Relaxed surfaces of Ta5N6 (P63/mcm)

Miller indices refer to the conventional cell with roughly a = 5.2 Å, c = 10.4 Å. A slab's termination, or an adsorbate's site, needn't be the most stable one. Unless it was free, the lattice is the bulk crystal's, which may come from another functional.

A (10-12) slab (36 N and 30 Ta atoms), relaxed in RPBE:
66
Lattice="5.2387 0 0 0 13.875 0 0 0 24.5315" pbc="T T F"
N 4.206 6.009 7.503
N 3.652 12.946 7.503
N 4.498 2.099 7.917
Ta 3.52 4.062 7.925
N 3.36 9.036 7.917
Ta 4.338 11 7.925
Ta 5.077 0.168 8.342
Ta 2.781 7.106 8.342
N 1.779 5.005 8.407
N 0.841 11.943 8.407
Ta 0.934 3.029 8.951
Ta 1.686 9.966 8.951
N 1.746 0.963 9.091
N 0.873 7.901 9.091
Ta 0.143 5.875 9.218
Ta 2.476 12.813 9.218
N 4.349 4.052 9.767
N 3.509 10.99 9.767
Ta 3.465 2.052 9.974
Ta 4.393 8.99 9.974
N 4.316 0.047 10.17
N 3.542 6.985 10.17
N 1.731 2.976 10.918
N 0.888 9.914 10.918
Ta 0.871 0.974 11.159
Ta 1.749 7.912 11.159
N 0.812 5.959 11.358
N 1.808 12.896 11.358
Ta 0.012 4.025 11.635
Ta 2.607 10.963 11.635
N 4.347 2.053 11.981
N 3.511 8.991 11.981
Ta 3.549 0.022 12.266
Ta 4.309 6.96 12.266
N 3.511 4.928 12.55
N 4.347 11.866 12.55
Ta 2.607 2.956 12.896
Ta 0.012 9.894 12.896
N 1.808 1.023 13.174
N 0.812 7.961 13.174
Ta 1.749 6.007 13.372
Ta 0.871 12.945 13.372
N 0.888 4.005 13.613
N 1.731 10.943 13.613
N 3.542 6.934 14.361
N 4.316 13.872 14.361
Ta 4.393 4.93 14.557
Ta 3.465 11.867 14.557
N 3.509 2.93 14.765
N 4.349 9.867 14.765
Ta 2.476 1.107 15.314
Ta 0.143 8.044 15.314
N 0.873 6.019 15.441
N 1.746 12.956 15.441
Ta 1.686 3.953 15.581
Ta 0.934 10.891 15.581
N 0.841 1.976 16.124
N 1.779 8.914 16.124
Ta 2.781 6.813 16.189
Ta 5.077 13.751 16.189
Ta 4.338 2.92 16.606
N 3.36 4.883 16.615
Ta 3.52 9.857 16.606
N 4.498 11.82 16.615
N 3.652 0.973 17.029
N 4.206 7.91 17.029

A (10-12) slab with H added as an adsorbate (1 H, 72 N and 60 Ta atoms), relaxed in RPBE with the first 68 atoms held:
133
Lattice="10.4773 0 0 0 13.875 0 0 0 24.5315" pbc="T T F"
N 4.206 6.009 6.253
N 9.445 6.009 6.253
N 3.652 12.946 6.253
N 8.89 12.946 6.253
N 4.498 2.099 6.667
N 9.737 2.099 6.667
Ta 3.52 4.062 6.675
Ta 8.759 4.062 6.675
N 3.36 9.036 6.667
N 8.598 9.036 6.667
Ta 4.338 11 6.675
Ta 9.576 11 6.675
Ta 5.077 0.168 7.092
Ta 10.316 0.168 7.092
Ta 2.781 7.106 7.092
Ta 8.02 7.106 7.092
N 1.779 5.005 7.157
N 7.018 5.005 7.157
N 0.841 11.943 7.157
N 6.079 11.943 7.157
Ta 0.934 3.029 7.701
Ta 6.172 3.029 7.701
Ta 1.686 9.966 7.701
Ta 6.924 9.966 7.701
N 1.746 0.963 7.841
N 6.985 0.963 7.841
N 0.873 7.901 7.841
N 6.112 7.901 7.841
Ta 0.143 5.875 7.968
Ta 5.382 5.875 7.968
Ta 2.476 12.813 7.968
Ta 7.715 12.813 7.968
N 4.349 4.052 8.517
N 9.588 4.052 8.517
N 3.509 10.99 8.517
N 8.748 10.99 8.517
Ta 3.465 2.052 8.724
Ta 8.703 2.052 8.724
Ta 4.393 8.99 8.724
Ta 9.632 8.99 8.724
N 4.316 0.047 8.92
N 9.555 0.047 8.92
N 3.542 6.985 8.92
N 8.781 6.985 8.92
N 1.731 2.976 9.668
N 6.97 2.976 9.668
N 0.888 9.914 9.668
N 6.127 9.914 9.668
Ta 0.871 0.974 9.909
Ta 6.109 0.974 9.909
Ta 1.749 7.912 9.909
Ta 6.987 7.912 9.909
N 0.812 5.959 10.108
N 6.05 5.959 10.108
N 1.808 12.896 10.108
N 7.046 12.896 10.108
Ta 0.012 4.025 10.385
Ta 5.251 4.025 10.385
Ta 2.607 10.963 10.385
Ta 7.846 10.963 10.385
N 4.347 2.053 10.731
N 9.585 2.053 10.731
N 3.511 8.991 10.731
N 8.75 8.991 10.731
Ta 3.549 0.022 11.016
Ta 8.787 0.022 11.016
Ta 4.309 6.96 11.016
Ta 9.548 6.96 11.016
N 3.514 4.925 11.3
N 8.748 4.93 11.306
N 4.346 11.865 11.297
N 9.585 11.869 11.302
Ta 2.603 2.97 11.645
Ta 7.846 2.962 11.635
Ta 0.012 9.898 11.646
Ta 5.25 9.897 11.646
N 1.809 1.03 11.923
N 7.05 1.025 11.919
N 0.81 7.961 11.922
N 6.05 7.959 11.926
Ta 1.747 6.005 12.126
Ta 6.988 6.002 12.128
Ta 6.108 12.946 12.115
Ta 0.87 12.95 12.125
N 0.883 4.006 12.368
N 6.135 4.001 12.378
N 1.729 10.947 12.362
N 6.968 10.946 12.362
N 9.553 0.003 13.117
N 3.543 6.939 13.106
N 8.782 6.939 13.115
N 4.309 13.872 13.095
Ta 4.395 4.931 13.308
Ta 9.631 4.932 13.316
Ta 3.462 11.87 13.304
Ta 8.701 11.874 13.306
N 3.494 2.926 13.539
N 8.72 2.952 13.512
N 4.344 9.876 13.513
N 9.582 9.875 13.511
Ta 2.433 1.101 14.062
Ta 7.714 1.102 14.065
Ta 0.131 8.056 14.062
Ta 5.384 8.066 14.066
N 0.871 6.024 14.185
N 6.117 6.029 14.185
N 1.744 12.955 14.195
N 6.974 12.961 14.184
Ta 1.688 3.958 14.35
Ta 0.93 10.895 14.329
Ta 6.164 10.905 14.33
Ta 6.899 3.969 14.383
N 6.034 1.919 14.755
N 0.819 1.98 14.879
Ta 2.772 6.836 14.926
Ta 8.022 6.811 14.941
N 1.778 8.919 14.867
N 7.011 8.932 14.882
Ta 5.075 13.776 14.91
Ta 10.306 13.76 14.951
N 3.343 4.895 15.343
Ta 9.554 2.933 15.364
Ta 4.391 2.957 15.382
N 8.64 4.908 15.363
Ta 3.519 9.865 15.355
Ta 8.757 9.867 15.355
N 4.486 11.836 15.365
N 9.734 11.827 15.366
N 3.633 1.026 15.739
N 8.873 0.972 15.783
N 4.205 7.912 15.774
N 9.438 7.923 15.781
H 5.868 4.018 16.132

A (11-20) slab (48 N and 40 Ta atoms), relaxed in RPBE:
88
Lattice="9.0737 0 0 0 10.4969 0 0 0 26.2975" pbc="T T F"
Ta 1.491 7.873 7.672
Ta 7.582 7.873 7.672
Ta 4.537 7.873 7.776
N 0 6.463 8.301
N 2.958 6.53 8.347
N 6.116 6.53 8.347
N 2.958 9.215 8.347
N 6.116 9.215 8.347
N 0 9.282 8.301
Ta 1.547 5.325 9.377
Ta 7.527 5.325 9.377
Ta 1.547 10.42 9.377
Ta 7.527 10.42 9.377
N 0 1.279 9.907
N 0 3.97 9.907
N 2.966 1.273 10.073
N 6.108 1.273 10.073
N 2.966 3.975 10.073
N 6.108 3.975 10.073
Ta 0 7.873 10.182
Ta 3.086 7.873 10.159
Ta 5.988 7.873 10.159
Ta 4.537 2.624 10.748
Ta 1.45 2.624 10.86
Ta 7.624 2.624 10.86
N 1.524 6.545 10.997
N 7.55 6.545 10.997
N 1.524 9.201 10.997
N 7.55 9.201 10.997
N 4.537 6.532 11.102
N 4.537 9.213 11.102
Ta 3.03 0.041 11.833
Ta 6.044 0.041 11.833
Ta 3.03 5.207 11.833
Ta 6.044 5.207 11.833
N 4.537 1.318 12.597
N 4.537 3.93 12.597
N 1.547 1.292 12.674
N 7.527 1.292 12.674
N 1.547 3.956 12.674
N 7.527 3.956 12.674
Ta 1.472 7.873 12.765
Ta 7.601 7.873 12.765
Ta 4.537 7.873 12.874
Ta 0 2.624 13.424
Ta 3.065 2.624 13.532
Ta 6.009 2.624 13.532
N 2.99 6.54 13.623
N 6.084 6.54 13.623
N 2.99 9.205 13.623
N 6.084 9.205 13.623
N 0 6.566 13.7
N 0 9.179 13.7
Ta 1.507 5.29 14.465
Ta 7.567 5.29 14.465
Ta 1.507 10.456 14.465
Ta 7.567 10.456 14.465
N 0 1.284 15.195
N 0 3.964 15.195
N 3.013 1.296 15.301
N 6.061 1.296 15.301
N 3.013 3.952 15.301
N 6.061 3.952 15.301
Ta 3.087 7.873 15.437
Ta 5.987 7.873 15.437
Ta 0 7.873 15.549
Ta 1.451 2.624 16.138
Ta 4.537 2.624 16.116
Ta 7.623 2.624 16.138
N 1.571 6.522 16.224
N 7.503 6.522 16.224
N 1.571 9.223 16.224
N 7.503 9.223 16.224
N 4.537 6.527 16.391
N 4.537 9.218 16.391
Ta 2.99 0.077 16.921
Ta 6.083 0.077 16.921
Ta 2.99 5.172 16.921
Ta 6.083 5.172 16.921
N 4.537 1.214 17.996
N 1.579 1.282 17.951
N 7.495 1.282 17.951
N 1.579 3.967 17.951
N 4.537 4.034 17.996
N 7.495 3.967 17.951
Ta 0 2.624 18.522
Ta 3.045 2.624 18.626
Ta 6.028 2.624 18.626

A (11-20) slab with H added as an adsorbate (1 H, 48 N and 40 Ta atoms), relaxed in RPBE with the first 44 atoms held:
89
Lattice="9.0737 0 0 0 10.4969 0 0 0 26.2975" pbc="T T F"
Ta 1.491 7.873 6.422
Ta 7.582 7.873 6.422
Ta 4.537 7.873 6.526
N 0 6.463 7.051
N 2.958 6.53 7.097
N 6.116 6.53 7.097
N 2.958 9.215 7.097
N 6.116 9.215 7.097
N 0 9.282 7.051
Ta 1.547 5.325 8.127
Ta 7.527 5.325 8.127
Ta 1.547 10.42 8.127
Ta 7.527 10.42 8.127
N 0 1.279 8.657
N 0 3.97 8.657
N 2.966 1.273 8.823
N 6.108 1.273 8.823
N 2.966 3.975 8.823
N 6.108 3.975 8.823
Ta 0 7.873 8.932
Ta 3.086 7.873 8.909
Ta 5.988 7.873 8.909
Ta 4.537 2.624 9.498
Ta 1.45 2.624 9.61
Ta 7.624 2.624 9.61
N 1.524 6.545 9.747
N 7.55 6.545 9.747
N 1.524 9.201 9.747
N 7.55 9.201 9.747
N 4.537 6.532 9.852
N 4.537 9.213 9.852
Ta 3.03 0.041 10.583
Ta 6.044 0.041 10.583
Ta 3.03 5.207 10.583
Ta 6.044 5.207 10.583
N 4.537 1.318 11.347
N 4.537 3.93 11.347
N 1.547 1.292 11.424
N 7.527 1.292 11.424
N 1.547 3.956 11.424
N 7.527 3.956 11.424
Ta 1.472 7.873 11.515
Ta 7.601 7.873 11.515
Ta 4.537 7.873 11.624
Ta 0 2.624 12.177
Ta 3.065 2.624 12.29
Ta 6.009 2.624 12.29
N 2.99 6.54 12.372
N 6.084 6.54 12.372
N 0 6.568 12.449
N 0 9.177 12.448
N 2.99 9.205 12.372
N 6.084 9.205 12.372
Ta 1.502 5.286 13.205
Ta 7.572 5.286 13.205
Ta 1.502 10.459 13.204
Ta 7.572 10.459 13.204
N 0 1.28 13.952
N 0 3.969 13.952
N 3.016 1.295 14.054
N 6.058 1.295 14.054
N 3.016 3.953 14.054
N 6.058 3.952 14.054
Ta 3.088 7.872 14.185
Ta 5.985 7.872 14.185
Ta 0 7.872 14.299
Ta 1.454 2.624 14.887
Ta 4.537 2.625 14.874
Ta 7.619 2.624 14.888
N 1.563 6.525 14.986
N 7.511 6.525 14.986
N 1.563 9.222 14.985
N 7.51 9.222 14.985
N 4.537 6.525 15.14
N 4.537 9.221 15.139
Ta 2.968 0.067 15.66
Ta 6.106 0.067 15.66
Ta 2.967 5.181 15.661
Ta 6.107 5.182 15.66
N 4.537 1.23 16.659
N 1.598 1.289 16.705
N 7.475 1.289 16.705
N 1.597 3.96 16.705
N 4.537 4.019 16.658
N 7.477 3.96 16.705
Ta 0 2.623 17.27
Ta 3.059 2.625 17.417
Ta 6.015 2.625 17.417
H 4.536 2.624 18.806
